Relaxed structures from a DFT study of these cases:
- tetrakis(dimethylamido)hafnium adsorbed on a full inhibitor layer of benzotriazole (bound by benzotriazole → C6H5N3*; 2.0 per nm²) on bare W(110)
- the reaction [C6H4N3]H* + Hf(NMe2)4 → [C6H4N3]Hf(NMe2)3* + HNMe2 (Hf(NMe2)4 = tetrakis(dimethylamido)hafnium) at a full inhibitor layer of benzotriazole (bound by benzotriazole → C6H5N3*; 2.0 per nm²) on bare W(110)
- the reaction Hf(NMe2)4 → C8H23HfN4* + H* (by C-H scission; Hf(NMe2)4 = tetrakis(dimethylamido)hafnium) at a full inhibitor layer of benzotriazole (bound by benzotriazole → C6H5N3*; 2.0 per nm²) on bare W(110)
- the reaction Hf(NMe2)4 → Hf(NMe2)3* + NMe2* (Hf(NMe2)4 = tetrakis(dimethylamido)hafnium) at a full inhibitor layer of benzotriazole (bound by benzotriazole → C6H5N3*; 2.0 per nm²) on bare W(110)
- tetrakis(dimethylamido)hafnium adsorbed on a full inhibitor layer of benzotriazole (bound by benzotriazole → C6H5N3*; 2.0 per nm²), less one molecule per cell, on bare W(110)
- the reaction Hf(NMe2)4 → C8H23HfN4* + H* (by C-H scission; Hf(NMe2)4 = tetrakis(dimethylamido)hafnium) at a full inhibitor layer of benzotriazole (bound by benzotriazole → C6H5N3*; 2.0 per nm²), less one molecule per cell, on bare W(110)

They can include metastable forms and reference structures, such as a clean host or a free molecule. Learned potentials proposed many of the starting structures, and made any amorphous part.

A slab (C26H39HfN13W84), relaxed in r2SCAN+rVV10 with the first 42 atoms held:
163
Lattice="12.9382 0 0 -5.9863 11.47 0 0 0 30" pbc="T T F"
W 3.862 0.273 6
W 11.586 0.819 6
W 6.373 1.365 6
W 1.159 1.912 6
W 8.883 2.458 6
W 3.669 3.004 6
W -1.545 3.55 6
W 6.179 4.096 6
W 0.965 4.643 6
W 8.69 5.189 6
W 3.476 5.735 6
W -1.738 6.281 6
W 5.986 6.827 6
W 0.772 7.374 6
W 8.497 7.92 6
W 3.283 8.466 6
W -1.931 9.012 6
W 5.793 9.558 6
W 0.579 10.104 6
W -4.635 10.651 6
W 3.09 11.197 6
W 0 0 8.235
W 7.724 0.546 8.235
W 2.51 1.092 8.235
W 10.235 1.639 8.235
W 5.021 2.185 8.235
W -0.193 2.731 8.235
W 7.531 3.277 8.235
W 2.317 3.823 8.235
W 10.042 4.37 8.235
W 4.828 4.916 8.235
W -0.386 5.462 8.235
W 7.338 6.008 8.235
W 2.124 6.554 8.235
W -3.09 7.101 8.235
W 4.635 7.647 8.235
W -0.579 8.193 8.235
W 7.145 8.739 8.235
W 1.931 9.285 8.235
W -3.283 9.832 8.235
W 4.441 10.378 8.235
W -0.772 10.924 8.235
W 3.67 2.987 10.437
W -1.738 6.309 10.439
W 3.85 0.277 10.481
W 11.595 0.803 10.487
W 6.347 1.376 10.454
W 1.167 1.919 10.486
W 8.895 2.443 10.466
W -1.54 3.529 10.479
W 6.173 4.094 10.469
W 0.985 4.645 10.487
W 8.707 5.186 10.461
W 3.487 5.726 10.471
W 5.976 6.843 10.469
W 0.765 7.366 10.495
W 8.51 7.913 10.467
W 3.273 8.469 10.493
W -1.927 9.008 10.484
W 5.76 9.551 10.472
W 0.565 10.088 10.476
W -4.644 10.646 10.46
W 3.121 11.197 10.462
W 7.699 0.49 12.497
W 0.04 0.041 12.633
W 2.538 1.119 12.603
W 10.04 4.435 12.612
W 4.828 4.837 12.614
W -0.483 5.368 12.609
W 7.144 8.818 12.554
W 5.082 2.17 12.749
W -0.199 2.696 12.685
W 7.569 3.264 12.693
W 2.34 3.832 12.696
W 7.313 6.001 12.664
W 2.16 6.54 12.722
W -3.161 7.154 12.739
W -0.588 8.128 12.726
W 1.906 9.3 12.668
W -3.268 9.854 12.742
W 10.27 1.613 12.815
W 4.627 7.64 12.817
W 4.416 10.363 12.801
W -0.804 10.919 12.759
N 9.367 3.04 13.939
N 5.57 6.216 13.936
N 1.209 7.861 13.928
N 1.805 5.176 14.339
N 9.569 0.324 14.386
N 5.326 8.933 14.457
C 7.65 9.946 14.503
C 1.257 10.877 14.536
C 8.151 0.539 14.636
C 7.443 7.476 14.632
C 7.522 1.838 14.703
N 8.178 3.073 14.705
H 0.225 3.174 14.712
C 0.43 5.326 14.717
N 6.794 6.22 14.681
C 6.768 8.774 14.697
C -0.37 4.132 14.822
C 8.903 7.352 14.85
H 1.74 9.929 14.816
H 7.158 10.916 14.753
C 5.236 0.823 14.936
C 6.061 1.993 14.895
N 0.235 7.833 14.893
C -3.257 8.565 14.89
C -3.855 9.885 14.861
C -0.183 10.962 14.868
H 2.435 5.27 15.131
H 10.138 0.228 15.257
C -0.119 6.553 15.282
H -2.269 8.503 15.324
H 4.26 0.92 15.399
H 5.77 2.861 15.475
H 9.213 6.518 15.473
H -0.597 10.173 15.488
H -3.445 10.65 15.512
C -1.455 4.1 15.733
H 3.768 6.554 15.694
H 12.161 1.357 15.836
H 10.923 3.186 15.862
H 2.436 8.489 16.003
C -1.112 6.429 16.268
H 6.078 6.411 16.447
H 4.237 5.056 16.529
C -1.749 5.217 16.496
C 4.099 6.139 16.646
H 0.154 0.128 16.707
C 12.178 0.727 16.74
Hf 5.195 9.238 16.68
H -1.407 7.32 16.808
N 5.016 11.342 16.836
H 9.7 1.556 16.949
N 5.348 6.796 17.057
H 8.029 7.82 17.121
C 2.245 8.721 17.056
H 1.538 9.566 17.089
H -2.533 5.158 17.243
H 3.336 6.322 17.402
H 8.997 0.015 17.456
C 9.912 0.606 17.465
H 1.714 7.851 17.474
H -0.68 1.398 17.607
N 3.477 9.004 17.749
H -4.047 9.256 17.678
C 8.047 8.584 17.897
N 6.796 9.304 17.969
C 5.655 6.409 18.442
H 10.149 0.861 18.51
H 5.555 5.326 18.578
H 6.667 6.704 18.7
H 8.283 8.088 18.853
H 4.96 6.913 19.114
C 6.824 10.196 19.112
H -5.242 10.868 19.081
C 3.26 9.217 19.159
H 5.929 10.817 19.152
H 2.582 10.065 19.347
H 2.8 8.335 19.632
H 4.2 9.42 19.675
H 6.891 9.631 20.056

A slab (C24H32HfN12W84), relaxed in r2SCAN+rVV10 with the first 42 atoms held:
153
Lattice="12.9382 0 0 -5.9863 11.47 0 0 0 30" pbc="T T F"
W 3.862 0.273 6
W 11.586 0.819 6
W 6.373 1.365 6
W 1.159 1.912 6
W 8.883 2.458 6
W 3.669 3.004 6
W -1.545 3.55 6
W 6.179 4.096 6
W 0.965 4.643 6
W 8.69 5.189 6
W 3.476 5.735 6
W -1.738 6.281 6
W 5.986 6.827 6
W 0.772 7.374 6
W 8.497 7.92 6
W 3.283 8.466 6
W -1.931 9.012 6
W 5.793 9.558 6
W 0.579 10.104 6
W -4.635 10.651 6
W 3.09 11.197 6
W 0 0 8.235
W 7.724 0.546 8.235
W 2.51 1.092 8.235
W 10.235 1.639 8.235
W 5.021 2.185 8.235
W -0.193 2.731 8.235
W 7.531 3.277 8.235
W 2.317 3.823 8.235
W 10.042 4.37 8.235
W 4.828 4.916 8.235
W -0.386 5.462 8.235
W 7.338 6.008 8.235
W 2.124 6.554 8.235
W -3.09 7.101 8.235
W 4.635 7.647 8.235
W -0.579 8.193 8.235
W 7.145 8.739 8.235
W 1.931 9.285 8.235
W -3.283 9.832 8.235
W 4.441 10.378 8.235
W -0.772 10.924 8.235
W 3.674 2.985 10.435
W -1.741 6.313 10.445
W 3.854 0.273 10.481
W 11.598 0.809 10.483
W 6.348 1.374 10.46
W 1.168 1.919 10.481
W 8.892 2.446 10.464
W -1.541 3.534 10.476
W 6.172 4.095 10.473
W 0.983 4.644 10.483
W 8.702 5.189 10.464
W 3.485 5.718 10.461
W 5.983 6.849 10.483
W 0.765 7.366 10.491
W 8.506 7.915 10.475
W 3.272 8.47 10.485
W -1.926 9.007 10.486
W 5.768 9.557 10.463
W 0.567 10.086 10.485
W -4.643 10.641 10.468
W 3.119 11.2 10.455
W 7.71 0.484 12.506
W 0.053 0.07 12.634
W 2.549 1.116 12.6
W 10.038 4.439 12.607
W 4.83 4.833 12.621
W -0.478 5.368 12.612
W 7.111 8.851 12.617
W -0.192 2.703 12.686
W 7.572 3.262 12.698
W 2.349 3.821 12.68
W 7.305 6.01 12.684
W 2.152 6.528 12.708
W -3.167 7.154 12.744
W -0.583 8.124 12.73
W 1.92 9.297 12.672
W -3.271 9.852 12.747
W 10.267 1.622 12.795
W 5.09 2.162 12.759
W 4.63 7.593 12.757
W 4.423 10.386 12.772
W -0.798 10.917 12.77
N 9.377 3.045 13.938
N 1.215 7.853 13.926
N 5.547 6.212 13.971
N 5.468 8.966 14.138
N 1.845 5.162 14.323
N 9.605 0.339 14.409
C 7.724 9.974 14.498
C 7.458 7.458 14.642
C 1.309 10.86 14.571
C 8.181 0.538 14.656
C 7.54 1.834 14.706
H 0.296 3.141 14.687
N 8.19 3.072 14.706
C 0.474 5.297 14.715
N 6.775 6.225 14.7
C -0.31 4.092 14.816
C 6.819 8.791 14.753
H -5.685 10.954 14.771
C 5.265 0.801 14.94
C 6.077 1.982 14.898
C 8.911 7.327 14.881
N 0.25 7.807 14.902
C -3.231 8.527 14.899
C -3.79 9.871 14.875
H 1.802 9.92 14.874
C -0.139 10.944 14.875
H 2.494 5.273 15.098
H 10.198 0.472 15.236
C -0.094 6.516 15.279
H -2.239 8.447 15.322
H 4.291 0.886 15.407
H 5.782 2.843 15.488
H 9.216 6.488 15.497
H -0.562 10.152 15.483
H -3.359 10.619 15.533
C -1.38 4.029 15.74
H 11.017 3.102 15.855
H 4.075 6.747 16.093
H 2.306 6.882 16.189
C -1.086 6.368 16.264
Hf 5.125 9.361 16.342
C -1.694 5.142 16.502
C 3.243 7.146 16.689
H -1.399 7.251 16.807
N 3.335 8.588 16.832
N 5.23 11.323 16.948
H -0.174 1.3 16.972
H 1.258 8.863 17.047
H 8.139 8.864 17.024
H -5.606 11.092 17.048
H 9.194 0.438 17.139
H 10.355 1.748 17.333
H -2.474 5.069 17.252
C 12.531 0.305 17.381
C 10.18 0.683 17.539
C 2.196 9.108 17.563
H 3.257 6.641 17.666
H 2.253 10.191 17.666
H 8.015 7.305 17.843
N 6.22 8.423 17.789
C 7.666 8.349 17.86
H 12.598 0.364 18.477
H 10.142 0.57 18.632
H 2.145 8.675 18.574
H 8.039 8.804 18.79
H 5.89 6.725 19.012
C 5.646 7.797 18.966
H 4.562 7.903 18.981
H 6.041 8.256 19.886

A slab (C20H34HfN10W84), relaxed in r2SCAN+rVV10 with the first 42 atoms held:
149
Lattice="12.9382 0 0 -5.9863 11.47 0 0 0 27.5" pbc="T T F"
W 3.862 0.273 6
W 11.586 0.819 6
W 6.373 1.365 6
W 1.159 1.912 6
W 8.883 2.458 6
W 3.669 3.004 6
W -1.545 3.55 6
W 6.179 4.096 6
W 0.965 4.643 6
W 8.69 5.189 6
W 3.476 5.735 6
W -1.738 6.281 6
W 5.986 6.827 6
W 0.772 7.374 6
W 8.497 7.92 6
W 3.283 8.466 6
W -1.931 9.012 6
W 5.793 9.558 6
W 0.579 10.104 6
W -4.635 10.651 6
W 3.09 11.197 6
W 0 0 8.235
W 7.724 0.546 8.235
W 2.51 1.092 8.235
W 10.235 1.639 8.235
W 5.021 2.185 8.235
W -0.193 2.731 8.235
W 7.531 3.277 8.235
W 2.317 3.823 8.235
W 10.042 4.37 8.235
W 4.828 4.916 8.235
W -0.386 5.462 8.235
W 7.338 6.008 8.235
W 2.124 6.554 8.235
W -3.09 7.101 8.235
W 4.635 7.647 8.235
W -0.579 8.193 8.235
W 7.145 8.739 8.235
W 1.931 9.285 8.235
W -3.283 9.832 8.235
W 4.441 10.378 8.235
W -0.772 10.924 8.235
W 5.763 9.549 10.446
W 0.574 10.105 10.446
W 3.116 11.206 10.448
W 3.85 0.284 10.484
W 11.6 0.817 10.482
W 6.345 1.383 10.46
W 1.17 1.937 10.501
W 8.901 2.451 10.477
W 3.658 2.997 10.46
W -1.526 3.551 10.522
W 6.169 4.095 10.472
W 0.955 4.619 10.501
W 8.704 5.185 10.483
W 3.468 5.741 10.486
W -1.731 6.276 10.466
W 5.974 6.832 10.472
W 0.763 7.351 10.477
W 8.523 7.897 10.464
W 3.278 8.488 10.453
W -1.922 9.005 10.476
W -4.628 10.649 10.453
W 7.705 0.478 12.489
W 7.133 8.799 12.489
W 0.032 0.021 12.587
W 2.546 1.119 12.612
W 4.818 4.852 12.61
W 2.1 6.58 12.579
W -0.614 8.186 12.591
W 1.888 9.25 12.596
W 5.099 2.144 12.748
W 7.57 3.267 12.711
W 10.054 4.438 12.654
W 7.3 6.016 12.717
W -3.19 7.138 12.744
W 10.271 1.617 12.772
W -0.113 2.701 12.842
W 2.369 3.858 12.783
W -0.435 5.454 12.787
W 4.572 7.671 12.776
W -3.267 9.854 12.76
W 4.425 10.375 12.771
W -0.793 10.899 12.766
N 5.451 6.254 13.933
N 9.382 3.021 13.952
N 9.588 0.264 14.366
N 5.188 8.989 14.399
C 7.495 9.959 14.473
C 1.285 10.78 14.47
C 8.174 0.455 14.619
C 6.609 8.803 14.625
C 7.554 1.752 14.687
N 8.192 3.003 14.715
N 6.627 6.261 14.711
C 7.251 7.516 14.692
H -0.907 7.969 14.737
H 1.775 9.8 14.712
H 6.978 10.915 14.716
H 1.676 0.967 14.809
H 2.285 6.638 14.842
C -4.011 9.892 14.843
C 5.278 0.727 14.924
C 6.102 1.903 14.882
C 8.707 7.372 14.869
C -3.426 8.567 14.89
C -0.144 10.86 14.861
N 2.836 4.564 15.036
H -2.615 5.466 15.146
N -0.528 5.898 15.095
H 10.121 0.296 15.231
N 0.006 2.246 15.156
Hf 0.75 4.233 15.332
H 4.645 8.915 15.26
H 4.315 0.805 15.415
C -0.338 7.296 15.422
H 0.705 7.596 15.378
H -2.499 8.512 15.438
H 5.856 2.736 15.523
C 2.873 5.961 15.491
H 3.892 6.351 15.496
H -0.542 10.109 15.537
H -3.611 10.622 15.538
C 1.217 1.552 15.62
H 10.884 2.262 15.608
H 3.852 2.819 15.594
H 8.961 6.58 15.564
H 4.796 4.309 15.768
C -1.715 5.334 15.754
C 3.802 3.862 15.885
H -1.617 4.247 15.875
H 11.715 0.735 15.981
C 11.808 1.831 15.988
H 1.996 2.236 15.99
H 0.991 0.869 16.444
H -0.739 7.535 16.417
H 2.471 6.054 16.513
H -1.855 5.761 16.753
H 3.509 3.938 16.943
H -0.994 2.142 17.031
N 0.817 4.222 17.457
H 0.484 6.314 17.519
H 1.228 2.216 18.009
C 0.624 5.464 18.185
C 1.052 3.193 18.451
H 1.491 5.695 18.827
H -0.253 5.417 18.851
H 0.197 3.094 19.141
H 1.927 3.431 19.077

A slab (C20H34HfN10W84), relaxed in r2SCAN+rVV10 with the first 42 atoms held:
149
Lattice="12.9382 0 0 -5.9863 11.47 0 0 0 27.5" pbc="T T F"
W 3.862 0.273 6
W 11.586 0.819 6
W 6.373 1.365 6
W 1.159 1.912 6
W 8.883 2.458 6
W 3.669 3.004 6
W -1.545 3.55 6
W 6.179 4.096 6
W 0.965 4.643 6
W 8.69 5.189 6
W 3.476 5.735 6
W -1.738 6.281 6
W 5.986 6.827 6
W 0.772 7.374 6
W 8.497 7.92 6
W 3.283 8.466 6
W -1.931 9.012 6
W 5.793 9.558 6
W 0.579 10.104 6
W -4.635 10.651 6
W 3.09 11.197 6
W 0 0 8.235
W 7.724 0.546 8.235
W 2.51 1.092 8.235
W 10.235 1.639 8.235
W 5.021 2.185 8.235
W -0.193 2.731 8.235
W 7.531 3.277 8.235
W 2.317 3.823 8.235
W 10.042 4.37 8.235
W 4.828 4.916 8.235
W -0.386 5.462 8.235
W 7.338 6.008 8.235
W 2.124 6.554 8.235
W -3.09 7.101 8.235
W 4.635 7.647 8.235
W -0.579 8.193 8.235
W 7.145 8.739 8.235
W 1.931 9.285 8.235
W -3.283 9.832 8.235
W 4.441 10.378 8.235
W -0.772 10.924 8.235
W 5.759 9.551 10.446
W 0.572 10.105 10.45
W -4.631 10.648 10.449
W 3.117 11.205 10.444
W 3.851 0.28 10.479
W 11.6 0.818 10.485
W 6.35 1.383 10.457
W 1.166 1.932 10.491
W 8.905 2.449 10.475
W 3.661 2.996 10.451
W -1.526 3.552 10.519
W 6.172 4.094 10.473
W 0.963 4.64 10.513
W 8.703 5.185 10.48
W 3.47 5.74 10.495
W -1.732 6.28 10.463
W 5.968 6.83 10.47
W 0.745 7.362 10.46
W 8.52 7.897 10.461
W 3.269 8.473 10.475
W -1.93 9.01 10.474
W 7.709 0.474 12.491
W 7.135 8.8 12.491
W 0.037 0.023 12.588
W 2.554 1.109 12.613
W 10.055 4.439 12.65
W 4.814 4.851 12.616
W -0.644 8.184 12.581
W 1.906 9.259 12.61
W 5.106 2.137 12.738
W 7.577 3.266 12.704
W 2.387 3.799 12.725
W 7.293 6.014 12.71
W 2.131 6.557 12.717
W -3.188 7.138 12.744
W -3.263 9.857 12.746
W 10.274 1.615 12.776
W -0.1 2.7 12.845
W -0.447 5.45 12.78
W 4.604 7.667 12.784
W 4.419 10.366 12.781
W -0.787 10.909 12.769
H 1.097 7.931 13.618
N 5.492 6.258 13.93
N 9.388 3.026 13.95
N 9.59 0.278 14.381
N 5.205 8.983 14.408
C 7.497 9.97 14.471
C 1.285 10.806 14.497
C 8.174 0.478 14.626
C 6.628 8.805 14.633
C 7.554 1.775 14.688
N 8.197 3.021 14.711
N 6.667 6.266 14.713
C 7.284 7.522 14.695
H 1.782 9.84 14.749
H 6.973 10.924 14.712
H 1.707 0.967 14.78
N 2.932 4.604 14.787
C 2.675 6.052 14.833
H -0.962 7.961 14.773
C -4.012 9.915 14.839
C 5.273 0.759 14.922
C 6.1 1.932 14.878
C 8.744 7.395 14.873
C -3.416 8.606 14.905
C -0.15 10.89 14.868
N -0.561 5.89 15.094
H 10.123 0.323 15.247
N 0.097 2.314 15.157
H -2.632 5.371 15.205
H 3.546 6.576 15.239
Hf 0.85 4.331 15.27
H 4.664 8.898 15.268
H 4.307 0.849 15.406
H -2.485 8.572 15.443
H 5.848 2.778 15.5
C -0.43 7.282 15.475
H 0.606 7.61 15.51
H -0.554 10.143 15.545
H -3.607 10.665 15.509
C 1.315 1.606 15.588
H 10.971 2.267 15.584
H 4.88 4.569 15.639
H 1.908 6.273 15.619
H 9.014 6.609 15.569
H 3.942 3.072 15.821
H -1.55 4.167 15.832
C 3.882 4.159 15.819
C -1.7 5.249 15.766
H 11.829 0.756 15.931
H 2.132 2.28 15.883
C 11.902 1.852 15.966
H 1.115 0.961 16.448
H -0.886 7.467 16.456
H 3.538 4.493 16.805
H -1.814 5.625 16.79
H -0.925 2.144 17.018
N 0.996 4.345 17.379
H 0.94 6.466 17.413
H 1.092 2.31 17.953
C 1.06 5.615 18.082
C 1.174 3.307 18.374
H 2.026 5.744 18.6
H 2.161 3.379 18.863
H 0.277 5.69 18.854
H 0.423 3.388 19.176
